Relaxed structures from a DFT study of these cases:
- a 2-atom W cluster on bare β-Si3N4(0001)
- a single W adatom on bare β-Si3N4(0001)
- a 3-atom W cluster on bare β-Si3N4(0001)
- a 4-atom W cluster on bare β-Si3N4(0001)
- a 5-atom W cluster on bare β-Si3N4(0001)
- a 6-atom W cluster on bare β-Si3N4(0001)

They can include metastable forms and reference structures, such as a clean host or a free molecule. Learned potentials proposed many of the starting structures, and made any amorphous part.

A slab (H18N60Si45W, net moment 2 μB), relaxed in r2SCAN+rVV10 with the first 60 atoms held:
124
Lattice="13.1581 0 0 -6.5791 11.3953 0 0 0 25.8" pbc="T T F"
H 10.907 0.976 2
H 6.859 1.36 2
H 1.971 1.461 2
H 4.328 4.775 2
H 0.28 5.159 2
H 8.55 5.26 2
H -2.251 8.573 2
H 6.859 8.957 2
H 1.971 9.058 2
H 4.547 1.866 2.36
H -0.658 2.726 2.36
H 9.269 3.005 2.36
H -2.032 5.664 2.36
H 5.922 6.525 2.36
H 2.69 6.803 2.36
H 4.547 9.463 2.36
H -0.657 10.323 2.36
H -3.889 10.601 2.36
N 8.772 0 3.197
Si 10.487 0.212 3.197
Si 7.731 1.379 3.197
Si 1.52 2.207 3.197
N -0.204 2.392 3.197
N 4.609 2.426 3.197
N 8.752 2.779 3.197
N 2.193 3.798 3.197
Si 3.908 4.011 3.197
Si 1.152 5.177 3.197
Si 8.099 6.006 3.197
N -1.97 6.225 3.197
N 6.376 6.19 3.197
N 2.173 6.577 3.197
N -4.386 7.597 3.197
Si -2.672 7.809 3.197
Si 7.731 8.975 3.197
Si 1.52 9.804 3.197
N -0.204 9.989 3.197
N 4.609 10.023 3.197
N -4.406 10.375 3.197
N 4.386 0 4.649
N 10.985 1.02 4.649
N 1.97 1.372 4.649
N 6.782 1.406 4.649
Si 5.059 1.591 4.649
Si -1.152 2.42 4.649
Si 9.251 3.586 4.649
N -2.193 3.798 4.649
N 4.406 4.818 4.649
N 0.203 5.205 4.649
N 8.549 5.171 4.649
Si -1.52 5.39 4.649
Si 5.427 6.218 4.649
Si 2.672 7.384 4.649
N 4.386 7.597 4.649
N -2.173 8.617 4.649
N 1.97 8.969 4.649
N 6.782 9.003 4.649
Si 5.059 9.188 4.649
Si -1.152 10.017 4.649
Si -3.908 11.183 4.649
Si -2.696 7.778 6.038
N 8.783 0.013 6.099
Si 10.508 0.194 6.081
Si 7.75 1.4 6.071
Si 1.478 2.193 6.083
N -0.25 2.348 6.127
N 4.659 2.414 6.117
N 8.73 2.834 6.121
N 2.193 3.774 6.11
Si 3.912 3.979 6.071
Si 1.164 5.175 6.104
Si 8.061 5.997 6.073
N 6.341 6.134 6.122
N -1.941 6.224 6.117
N 2.173 6.591 6.096
N 8.743 7.589 6.097
Si 7.739 9.011 6.074
Si 1.509 9.816 6.091
N -0.226 9.95 6.11
N 4.669 10.021 6.116
N -4.423 10.424 6.119
N 6.81 1.269 7.538
N 4.287 4.841 7.548
N 0.232 5.074 7.533
Si 2.702 7.444 7.533
N -2.377 8.69 7.465
N 2.081 9.054 7.503
N 10.873 1.042 7.569
N 2.025 1.424 7.558
Si 5.092 1.579 7.638
N 8.629 5.258 7.566
Si -1.452 5.4 7.619
Si 5.399 6.183 7.638
N 4.404 7.588 7.609
N 6.813 8.925 7.553
Si 5.074 9.188 7.643
Si -1.183 9.96 7.588
Si -3.893 11.2 7.65
N -2.165 11.378 7.642
Si -1.181 2.418 7.666
Si 9.239 3.6 7.655
N -2.205 3.839 7.671
Si -2.747 7.673 8.739
Si 7.956 1.401 8.777
Si 1.351 2.367 8.807
Si 3.836 3.756 8.774
Si 7.886 6.149 8.793
Si -5.22 9.064 8.802
Si 3.802 11.35 8.796
N 1.963 6.672 8.883
N -0.266 9.48 8.944
N -0.232 2.376 9.048
N 4.67 2.412 9.028
N 8.719 2.79 9.029
N -1.65 6.494 8.986
N 4.643 10.007 9.039
Si 1.063 5.193 9.107
N 6.313 6.16 9.052
Si 1.464 9.638 9.064
N -4.365 10.391 9.056
N 2.199 3.795 9.268
N 8.768 7.581 9.257
N 2.126 11.328 9.262
W 0.374 7.521 9.617

A slab (H18N60Si45W, net moment 2 μB), relaxed in PBEsol with the first 60 atoms held:
124
Lattice="13.1581 0 0 -6.5791 11.3953 0 0 0 25.8" pbc="T T F"
H 10.907 0.976 2
H 6.859 1.36 2
H 1.971 1.461 2
H 4.328 4.775 2
H 0.28 5.159 2
H 8.55 5.26 2
H -2.251 8.573 2
H 6.859 8.957 2
H 1.971 9.058 2
H 4.547 1.866 2.36
H -0.658 2.726 2.36
H 9.269 3.005 2.36
H -2.032 5.664 2.36
H 5.922 6.525 2.36
H 2.69 6.803 2.36
H 4.547 9.463 2.36
H -0.657 10.323 2.36
H -3.889 10.601 2.36
N 8.772 0 3.197
Si 10.487 0.212 3.197
Si 7.731 1.379 3.197
Si 1.52 2.207 3.197
N -0.204 2.392 3.197
N 4.609 2.426 3.197
N 8.752 2.779 3.197
N 2.193 3.798 3.197
Si 3.908 4.011 3.197
Si 1.152 5.177 3.197
Si 8.099 6.006 3.197
N -1.97 6.225 3.197
N 6.376 6.19 3.197
N 2.173 6.577 3.197
N -4.386 7.597 3.197
Si -2.672 7.809 3.197
Si 7.731 8.975 3.197
Si 1.52 9.804 3.197
N -0.204 9.989 3.197
N 4.609 10.023 3.197
N -4.406 10.375 3.197
N 4.386 0 4.649
N 10.985 1.02 4.649
N 1.97 1.372 4.649
N 6.782 1.406 4.649
Si 5.059 1.591 4.649
Si -1.152 2.42 4.649
Si 9.251 3.586 4.649
N -2.193 3.798 4.649
N 4.406 4.818 4.649
N 0.203 5.205 4.649
N 8.549 5.171 4.649
Si -1.52 5.39 4.649
Si 5.427 6.218 4.649
Si 2.672 7.384 4.649
N 4.386 7.597 4.649
N -2.173 8.617 4.649
N 1.97 8.969 4.649
N 6.782 9.003 4.649
Si 5.059 9.188 4.649
Si -1.152 10.017 4.649
Si -3.908 11.183 4.649
Si -2.699 7.781 6.046
N 8.786 0.015 6.111
Si 10.511 0.2 6.091
Si 7.747 1.399 6.078
Si 1.48 2.188 6.093
N -0.251 2.345 6.135
N 4.66 2.417 6.123
N 8.727 2.835 6.128
N 2.193 3.771 6.122
Si 3.912 3.983 6.079
Si 1.16 5.171 6.111
Si 8.064 5.995 6.081
N 6.342 6.13 6.128
N -1.941 6.227 6.122
N 2.17 6.59 6.102
N 8.739 7.59 6.109
Si 7.734 9.011 6.084
Si 1.515 9.815 6.099
N -0.222 9.949 6.114
N 4.672 10.023 6.123
N -4.427 10.426 6.126
N 6.802 1.261 7.544
N 0.225 5.055 7.54
Si 2.698 7.435 7.546
N -2.388 8.708 7.467
N 2.097 9.058 7.513
N 10.871 1.051 7.584
N 2.031 1.418 7.571
Si 5.084 1.586 7.649
N 4.284 4.85 7.557
N 8.643 5.257 7.575
Si -1.458 5.405 7.626
Si 5.408 6.185 7.649
N 4.402 7.586 7.625
N 6.805 8.92 7.566
Si -1.176 9.965 7.594
Si -1.173 2.426 7.679
Si 9.237 3.589 7.667
N -2.207 3.841 7.687
Si 5.063 9.192 7.657
Si -3.893 11.188 7.662
N -2.164 11.38 7.657
Si 7.955 1.395 8.785
Si 1.357 2.372 8.821
Si 3.832 3.756 8.783
Si 7.892 6.152 8.804
Si -2.736 7.695 8.761
Si -5.217 9.055 8.817
Si 3.787 11.347 8.805
N 1.933 6.673 8.9
N -1.618 6.515 8.994
N -0.268 9.447 8.95
N -0.233 2.394 9.078
N 4.673 2.41 9.056
N 8.72 2.789 9.056
Si 1.033 5.179 9.131
N 6.313 6.161 9.079
Si 1.474 9.617 9.085
N 4.635 10.002 9.07
N -4.352 10.383 9.085
N 2.2 3.801 9.303
N 8.777 7.576 9.295
N 2.113 11.318 9.293
W 0.348 7.516 9.618

A slab (H18N60Si45W, net moment 2 μB), relaxed in rev-vdW-DF2 with the first 60 atoms held:
124
Lattice="13.1581 0 0 -6.5791 11.3953 0 0 0 25.8" pbc="T T F"
H 10.907 0.976 2
H 6.859 1.36 2
H 1.971 1.461 2
H 4.328 4.775 2
H 0.28 5.159 2
H 8.55 5.26 2
H -2.251 8.573 2
H 6.859 8.957 2
H 1.971 9.058 2
H 4.547 1.866 2.36
H -0.658 2.726 2.36
H 9.269 3.005 2.36
H -2.032 5.664 2.36
H 5.922 6.525 2.36
H 2.69 6.803 2.36
H 4.547 9.463 2.36
H -0.657 10.323 2.36
H -3.889 10.601 2.36
N 8.772 0 3.197
Si 10.487 0.212 3.197
Si 7.731 1.379 3.197
Si 1.52 2.207 3.197
N -0.204 2.392 3.197
N 4.609 2.426 3.197
N 8.752 2.779 3.197
N 2.193 3.798 3.197
Si 3.908 4.011 3.197
Si 1.152 5.177 3.197
Si 8.099 6.006 3.197
N -1.97 6.225 3.197
N 6.376 6.19 3.197
N 2.173 6.577 3.197
N -4.386 7.597 3.197
Si -2.672 7.809 3.197
Si 7.731 8.975 3.197
Si 1.52 9.804 3.197
N -0.204 9.989 3.197
N 4.609 10.023 3.197
N -4.406 10.375 3.197
N 4.386 0 4.649
N 10.985 1.02 4.649
N 1.97 1.372 4.649
N 6.782 1.406 4.649
Si 5.059 1.591 4.649
Si -1.152 2.42 4.649
Si 9.251 3.586 4.649
N -2.193 3.798 4.649
N 4.406 4.818 4.649
N 0.203 5.205 4.649
N 8.549 5.171 4.649
Si -1.52 5.39 4.649
Si 5.427 6.218 4.649
Si 2.672 7.384 4.649
N 4.386 7.597 4.649
N -2.173 8.617 4.649
N 1.97 8.969 4.649
N 6.782 9.003 4.649
Si 5.059 9.188 4.649
Si -1.152 10.017 4.649
Si -3.908 11.183 4.649
N 8.785 0.013 6.111
Si 10.511 0.198 6.096
Si 7.747 1.399 6.084
Si 1.48 2.189 6.098
N -0.251 2.345 6.14
N 4.662 2.414 6.13
N 8.728 2.837 6.134
N 2.192 3.773 6.122
Si 3.913 3.983 6.085
Si 1.158 5.173 6.119
Si 8.063 5.995 6.087
N 6.339 6.132 6.135
N -1.938 6.225 6.128
N 2.17 6.593 6.109
N 8.742 7.59 6.11
Si -2.695 7.782 6.053
Si 7.735 9.011 6.089
Si 1.514 9.812 6.106
N -0.225 9.946 6.122
N 4.672 10.021 6.129
N -4.425 10.427 6.131
N -2.384 8.699 7.485
N 2.09 9.06 7.529
N 10.873 1.047 7.592
N 6.81 1.264 7.558
N 2.027 1.419 7.581
N 4.284 4.843 7.569
N 0.231 5.062 7.558
N 8.633 5.261 7.587
Si -1.455 5.406 7.637
Si 2.694 7.437 7.558
N 4.401 7.586 7.634
N 6.809 8.924 7.576
Si -1.177 9.961 7.608
Si 5.092 1.585 7.66
Si -1.175 2.422 7.688
Si 9.235 3.598 7.677
N -2.206 3.841 7.692
Si 5.404 6.182 7.66
Si 5.068 9.192 7.666
Si -3.894 11.192 7.67
N -2.163 11.38 7.664
Si 7.945 1.409 8.82
Si 3.846 3.761 8.817
Si 7.89 6.135 8.84
Si -2.742 7.696 8.788
Si 3.806 11.362 8.84
Si 1.359 2.353 8.853
N 1.943 6.672 8.923
Si 7.921 9.062 8.851
N -1.635 6.504 9.016
N -0.263 9.466 8.974
N -0.236 2.386 9.091
N 4.68 2.406 9.073
N 8.72 2.802 9.074
N 6.305 6.161 9.097
Si 1.479 9.628 9.109
N 4.642 10.002 9.083
N -4.351 10.385 9.098
Si 1.04 5.179 9.156
N 2.204 3.792 9.316
N 8.765 7.578 9.309
N 2.123 11.332 9.308
W 0.355 7.522 9.664

A slab (H18N60Si45W2), relaxed in r2SCAN+rVV10 with the first 60 atoms held:
125
Lattice="13.1581 0 0 -6.5791 11.3953 0 0 0 25.8" pbc="T T F"
H 10.907 0.976 2
H 6.859 1.36 2
H 1.971 1.461 2
H 4.328 4.775 2
H 0.28 5.159 2
H 8.55 5.26 2
H -2.251 8.573 2
H 6.859 8.957 2
H 1.971 9.058 2
H 4.547 1.866 2.36
H -0.658 2.726 2.36
H 9.269 3.005 2.36
H -2.032 5.664 2.36
H 5.922 6.525 2.36
H 2.69 6.803 2.36
H 4.547 9.463 2.36
H -0.657 10.323 2.36
H -3.889 10.601 2.36
N 8.772 0 3.197
Si 10.487 0.212 3.197
Si 7.731 1.379 3.197
Si 1.52 2.207 3.197
N -0.204 2.392 3.197
N 4.609 2.426 3.197
N 8.752 2.779 3.197
N 2.193 3.798 3.197
Si 3.908 4.011 3.197
Si 1.152 5.177 3.197
Si 8.099 6.006 3.197
N -1.97 6.225 3.197
N 6.376 6.19 3.197
N 2.173 6.577 3.197
N -4.386 7.597 3.197
Si -2.672 7.809 3.197
Si 7.731 8.975 3.197
Si 1.52 9.804 3.197
N -0.204 9.989 3.197
N 4.609 10.023 3.197
N -4.406 10.375 3.197
N 4.386 0 4.649
N 10.985 1.02 4.649
N 1.97 1.372 4.649
N 6.782 1.406 4.649
Si 5.059 1.591 4.649
Si -1.152 2.42 4.649
Si 9.251 3.586 4.649
N -2.193 3.798 4.649
N 4.406 4.818 4.649
N 0.203 5.205 4.649
N 8.549 5.171 4.649
Si -1.52 5.39 4.649
Si 5.427 6.218 4.649
Si 2.672 7.384 4.649
N 4.386 7.597 4.649
N -2.173 8.617 4.649
N 1.97 8.969 4.649
N 6.782 9.003 4.649
Si 5.059 9.188 4.649
Si -1.152 10.017 4.649
Si -3.908 11.183 4.649
N 8.777 0.006 6.124
Si 10.502 0.178 6.07
Si 7.738 1.396 6.077
Si 1.491 2.201 6.077
N -0.229 2.351 6.107
N 4.659 2.428 6.114
N 8.71 2.822 6.107
N 2.188 3.788 6.12
Si 3.911 3.99 6.072
Si 1.151 5.184 6.106
Si 8.083 6.027 6.065
N -1.965 6.209 6.095
N 6.354 6.153 6.111
N 2.169 6.597 6.093
N -4.381 7.624 6.131
Si -2.647 7.798 6.121
Si 7.746 9.018 6.079
Si 1.499 9.81 6.095
N -0.225 9.974 6.101
N 4.655 10.006 6.119
N -4.409 10.428 6.125
N 10.922 1.022 7.531
N 10.927 3.74 7.54
N 4.271 4.866 7.542
N 0.175 5.101 7.522
Si -1.54 5.289 7.519
N 8.635 5.261 7.524
Si 2.728 7.416 7.532
N 2.067 9.04 7.539
N 4.396 0.015 7.617
N 6.814 1.319 7.567
N 2.006 1.447 7.567
Si 5.077 1.61 7.646
Si -1.169 2.393 7.616
Si 9.214 3.616 7.616
Si 5.428 6.177 7.638
N 4.417 7.583 7.626
N -2.149 8.575 7.616
N 6.818 8.944 7.559
Si 5.089 9.18 7.646
Si -1.157 10.035 7.6
Si -3.906 11.221 7.655
Si 10.496 0.025 8.815
Si 7.977 1.501 8.787
Si 1.321 2.402 8.802
Si 3.773 3.801 8.77
Si 7.933 6.171 8.77
N 1.905 6.682 8.844
Si -5.176 9.039 8.796
N -2.011 6.104 8.947
N -0.092 9.88 8.91
N -0.268 2.378 9.036
N 4.596 2.447 9.018
N 8.719 2.894 9.045
N 6.354 6.127 9.032
N 4.603 9.991 9.045
N -4.367 10.398 9.043
Si 0.941 5.256 9.116
Si -2.595 7.718 9.113
Si 1.626 9.89 9.079
W 0.402 7.9 9.19
N 8.841 0.102 9.309
N 2.126 3.856 9.275
N 8.774 7.584 9.259
W -0.881 6.536 10.528

A slab (H18N60Si45W2, net moment 2 μB), relaxed in r2SCAN+rVV10 with the first 60 atoms held:
125
Lattice="13.1581 0 0 -6.5791 11.3953 0 0 0 25.8" pbc="T T F"
H 10.907 0.976 2
H 6.859 1.36 2
H 1.971 1.461 2
H 4.328 4.775 2
H 0.28 5.159 2
H 8.55 5.26 2
H -2.251 8.573 2
H 6.859 8.957 2
H 1.971 9.058 2
H 4.547 1.866 2.36
H -0.658 2.726 2.36
H 9.269 3.005 2.36
H -2.032 5.664 2.36
H 5.922 6.525 2.36
H 2.69 6.803 2.36
H 4.547 9.463 2.36
H -0.657 10.323 2.36
H -3.889 10.601 2.36
N 8.772 0 3.197
Si 10.487 0.212 3.197
Si 7.731 1.379 3.197
Si 1.52 2.207 3.197
N -0.204 2.392 3.197
N 4.609 2.426 3.197
N 8.752 2.779 3.197
N 2.193 3.798 3.197
Si 3.908 4.011 3.197
Si 1.152 5.177 3.197
Si 8.099 6.006 3.197
N -1.97 6.225 3.197
N 6.376 6.19 3.197
N 2.173 6.577 3.197
N -4.386 7.597 3.197
Si -2.672 7.809 3.197
Si 7.731 8.975 3.197
Si 1.52 9.804 3.197
N -0.204 9.989 3.197
N 4.609 10.023 3.197
N -4.406 10.375 3.197
N 4.386 0 4.649
N 10.985 1.02 4.649
N 1.97 1.372 4.649
N 6.782 1.406 4.649
Si 5.059 1.591 4.649
Si -1.152 2.42 4.649
Si 9.251 3.586 4.649
N -2.193 3.798 4.649
N 4.406 4.818 4.649
N 0.203 5.205 4.649
N 8.549 5.171 4.649
Si -1.52 5.39 4.649
Si 5.427 6.218 4.649
Si 2.672 7.384 4.649
N 4.386 7.597 4.649
N -2.173 8.617 4.649
N 1.97 8.969 4.649
N 6.782 9.003 4.649
Si 5.059 9.188 4.649
Si -1.152 10.017 4.649
Si -3.908 11.183 4.649
N 8.764 0.003 6.124
Si 10.491 0.192 6.096
Si 7.751 1.41 6.071
Si 1.514 2.201 6.109
N -0.219 2.378 6.093
N 4.658 2.426 6.107
N 8.744 2.826 6.118
N 2.204 3.798 6.123
Si 3.926 3.99 6.078
Si 1.167 5.19 6.073
Si 8.054 5.997 6.08
N -1.927 6.225 6.111
N 6.331 6.162 6.125
N 2.148 6.62 6.114
N 8.749 7.587 6.131
Si -2.68 7.786 6.066
Si 7.731 8.999 6.119
Si 1.501 9.803 6.076
N -0.22 9.931 6.107
N 4.632 10.014 6.1
N -4.395 10.387 6.095
N 10.874 1.069 7.54
N 2.07 1.397 7.529
N 6.811 1.354 7.535
Si -1.21 2.451 7.529
N 0.228 5.068 7.542
N -2.292 8.645 7.526
Si -3.811 11.211 7.52
N -2.125 11.391 7.542
Si 5.088 1.591 7.617
Si 9.242 3.614 7.646
N -2.197 3.833 7.624
N 4.321 4.817 7.566
N 8.579 5.228 7.559
Si -1.487 5.412 7.638
Si 2.649 7.395 7.645
N 4.37 7.604 7.62
N 2.034 9.044 7.566
N 6.81 9.042 7.611
Si 5.052 9.18 7.596
Si -1.159 9.97 7.617
Si 5.394 6.204 7.655
Si 7.893 1.476 8.816
N -0.167 2.104 8.84
Si 3.833 3.748 8.801
Si 1.396 5.179 8.771
Si 7.917 6.185 8.799
Si -2.739 7.582 8.771
Si 1.295 9.957 8.788
N 4.673 10.189 8.907
N 4.642 2.379 9.035
N 8.788 2.786 9.045
N -1.906 6.238 9.031
N 6.334 6.209 9.045
N 2.161 6.567 9.02
N -0.283 9.908 9.045
N -4.263 10.371 8.951
Si 10.371 0.272 9.086
Si 1.551 2.007 9.126
Si 7.741 9.075 9.126
W 12.711 0.2 9.201
N 8.659 0.006 9.309
N 2.171 3.726 9.272
N -4.383 7.599 9.26
W -5.106 11.217 10.5

A slab (H18N60Si45W2), relaxed in r2SCAN+rVV10 with the first 60 atoms held:
125
Lattice="13.1581 0 0 -6.5791 11.3953 0 0 0 25.8" pbc="T T F"
H 10.907 0.976 2
H 6.859 1.36 2
H 1.971 1.461 2
H 4.328 4.775 2
H 0.28 5.159 2
H 8.55 5.26 2
H -2.251 8.573 2
H 6.859 8.957 2
H 1.971 9.058 2
H 4.547 1.866 2.36
H -0.658 2.726 2.36
H 9.269 3.005 2.36
H -2.032 5.664 2.36
H 5.922 6.525 2.36
H 2.69 6.803 2.36
H 4.547 9.463 2.36
H -0.657 10.323 2.36
H -3.889 10.601 2.36
N 8.772 0 3.197
Si 10.487 0.212 3.197
Si 7.731 1.379 3.197
Si 1.52 2.207 3.197
N -0.204 2.392 3.197
N 4.609 2.426 3.197
N 8.752 2.779 3.197
N 2.193 3.798 3.197
Si 3.908 4.011 3.197
Si 1.152 5.177 3.197
Si 8.099 6.006 3.197
N -1.97 6.225 3.197
N 6.376 6.19 3.197
N 2.173 6.577 3.197
N -4.386 7.597 3.197
Si -2.672 7.809 3.197
Si 7.731 8.975 3.197
Si 1.52 9.804 3.197
N -0.204 9.989 3.197
N 4.609 10.023 3.197
N -4.406 10.375 3.197
N 4.386 0 4.649
N 10.985 1.02 4.649
N 1.97 1.372 4.649
N 6.782 1.406 4.649
Si 5.059 1.591 4.649
Si -1.152 2.42 4.649
Si 9.251 3.586 4.649
N -2.193 3.798 4.649
N 4.406 4.818 4.649
N 0.203 5.205 4.649
N 8.549 5.171 4.649
Si -1.52 5.39 4.649
Si 5.427 6.218 4.649
Si 2.672 7.384 4.649
N 4.386 7.597 4.649
N -2.173 8.617 4.649
N 1.97 8.969 4.649
N 6.782 9.003 4.649
Si 5.059 9.188 4.649
Si -1.152 10.017 4.649
Si -3.908 11.183 4.649
Si 10.489 0.203 6.078
Si 7.747 1.388 6.101
Si 1.51 2.211 6.077
N -0.214 2.342 6.105
N 4.594 2.402 6.083
N 8.78 2.778 6.081
N 2.188 3.818 6.139
Si 3.906 3.991 6.098
Si 1.164 5.221 6.085
Si 8.082 6.014 6.103
N -1.921 6.204 6.123
N 6.362 6.213 6.084
N 2.167 6.631 6.124
N -4.367 7.589 6.14
Si -2.641 7.778 6.085
Si 7.738 8.981 6.078
Si 1.476 9.793 6.085
N -0.247 9.956 6.124
N 4.657 10.038 6.105
N -4.443 10.409 6.105
N 2.178 11.382 6.14
N 10.868 1.078 7.545
N 2.08 1.446 7.543
N 6.765 1.519 7.539
N 4.506 4.778 7.535
N 8.457 5.096 7.542
N 6.791 8.871 7.544
Si 5.002 1.512 7.561
Si -1.121 2.385 7.635
Si 9.353 3.573 7.558
N -2.128 3.79 7.592
N 0.266 5.151 7.576
Si 5.387 6.308 7.559
N 4.364 7.656 7.594
N -2.255 8.591 7.576
N 1.987 9.051 7.576
Si 5.074 9.232 7.635
Si -3.952 11.174 7.635
N -2.232 11.347 7.595
Si -1.464 5.383 7.655
Si 2.651 7.438 7.654
Si -1.187 9.971 7.656
W 6.592 3.798 7.95
Si 10.376 0.017 8.782
Si 1.407 2.399 8.78
Si 1.444 5.222 8.812
Si -2.785 7.533 8.812
Si 7.954 8.979 8.782
Si 1.335 10.038 8.813
N 4.836 2.55 8.869
N 8.536 2.907 8.855
N 6.366 5.925 8.866
N -0.179 2.364 9.017
N -1.994 6.158 9.039
N 2.249 6.589 9.04
N -0.251 10.042 9.04
N 4.625 10.059 9.017
N -4.447 10.374 9.017
Si 7.602 1.544 9.247
Si 4.105 4.043 9.223
N 8.738 0.074 9.287
N 2.275 3.792 9.282
Si 8.018 5.809 9.26
N 8.722 7.532 9.286
W 6.537 3.793 10.098

A slab (H18N60Si45W2), relaxed in r2SCAN+rVV10 with the first 60 atoms held:
125
Lattice="13.1581 0 0 -6.5791 11.3953 0 0 0 25.8" pbc="T T F"
H 10.907 0.976 2
H 6.859 1.36 2
H 1.971 1.461 2
H 4.328 4.775 2
H 0.28 5.159 2
H 8.55 5.26 2
H -2.251 8.573 2
H 6.859 8.957 2
H 1.971 9.058 2
H 4.547 1.866 2.36
H -0.658 2.726 2.36
H 9.269 3.005 2.36
H -2.032 5.664 2.36
H 5.922 6.525 2.36
H 2.69 6.803 2.36
H 4.547 9.463 2.36
H -0.657 10.323 2.36
H -3.889 10.601 2.36
N 8.772 0 3.197
Si 10.487 0.212 3.197
Si 7.731 1.379 3.197
Si 1.52 2.207 3.197
N -0.204 2.392 3.197
N 4.609 2.426 3.197
N 8.752 2.779 3.197
N 2.193 3.798 3.197
Si 3.908 4.011 3.197
Si 1.152 5.177 3.197
Si 8.099 6.006 3.197
N -1.97 6.225 3.197
N 6.376 6.19 3.197
N 2.173 6.577 3.197
N -4.386 7.597 3.197
Si -2.672 7.809 3.197
Si 7.731 8.975 3.197
Si 1.52 9.804 3.197
N -0.204 9.989 3.197
N 4.609 10.023 3.197
N -4.406 10.375 3.197
N 4.386 0 4.649
N 10.985 1.02 4.649
N 1.97 1.372 4.649
N 6.782 1.406 4.649
Si 5.059 1.591 4.649
Si -1.152 2.42 4.649
Si 9.251 3.586 4.649
N -2.193 3.798 4.649
N 4.406 4.818 4.649
N 0.203 5.205 4.649
N 8.549 5.171 4.649
Si -1.52 5.39 4.649
Si 5.427 6.218 4.649
Si 2.672 7.384 4.649
N 4.386 7.597 4.649
N -2.173 8.617 4.649
N 1.97 8.969 4.649
N 6.782 9.003 4.649
Si 5.059 9.188 4.649
Si -1.152 10.017 4.649
Si -3.908 11.183 4.649
N 8.816 0.008 6.139
Si 10.545 0.186 6.095
Si 7.754 1.385 6.064
Si 1.486 2.187 6.109
N -0.242 2.369 6.113
N 4.663 2.444 6.103
N 8.726 2.816 6.107
N 2.188 3.778 6.147
Si 3.912 4 6.086
Si 1.165 5.181 6.112
Si 8.07 6.001 6.077
N 6.344 6.141 6.119
N -1.981 6.224 6.066
N 2.159 6.599 6.106
N 8.759 7.594 6.132
Si -2.677 7.812 6.094
Si 7.737 8.992 6.078
Si 1.517 9.815 6.105
N -0.204 10.002 6.087
N 4.673 10.002 6.135
N -4.407 10.38 6.089
N 4.363 0.053 7.516
N 1.925 1.329 7.539
N 6.812 1.281 7.521
N 0.156 5.089 7.528
N 8.65 5.239 7.543
Si -1.582 5.337 7.483
N -2.204 8.66 7.511
Si -1.221 10.08 7.506
N 10.984 1.013 7.605
Si 5.091 1.612 7.614
Si -1.157 2.441 7.615
Si 9.199 3.582 7.636
N 10.917 3.773 7.609
N 4.288 4.846 7.58
Si 2.67 7.405 7.584
N 4.384 7.576 7.633
N 6.84 8.929 7.578
N 1.98 9.022 7.572
Si -3.907 11.173 7.593
Si 5.424 6.186 7.657
Si 5.1 9.158 7.67
Si 7.945 1.4 8.771
Si 3.815 3.737 8.792
Si 8.004 6.206 8.781
N -1.751 6.318 8.848
Si -5.117 8.999 8.796
Si 3.829 11.334 8.809
N -0.071 2.693 8.942
N 1.88 6.753 8.938
N -0.299 10.094 8.947
N 4.707 2.417 9.021
N 8.729 2.776 9.028
N 6.417 6.215 9.015
Si 1.372 9.733 9.045
N -4.295 10.358 9.019
Si 1.523 1.967 9.089
Si 0.651 4.315 9.074
Si -2.425 7.874 9.068
N 4.624 9.968 9.064
N 2.22 3.62 9.306
N -4.243 7.584 9.279
N 2.165 11.349 9.268
W 0.144 6.731 9.429
W -0.514 8.935 10.54
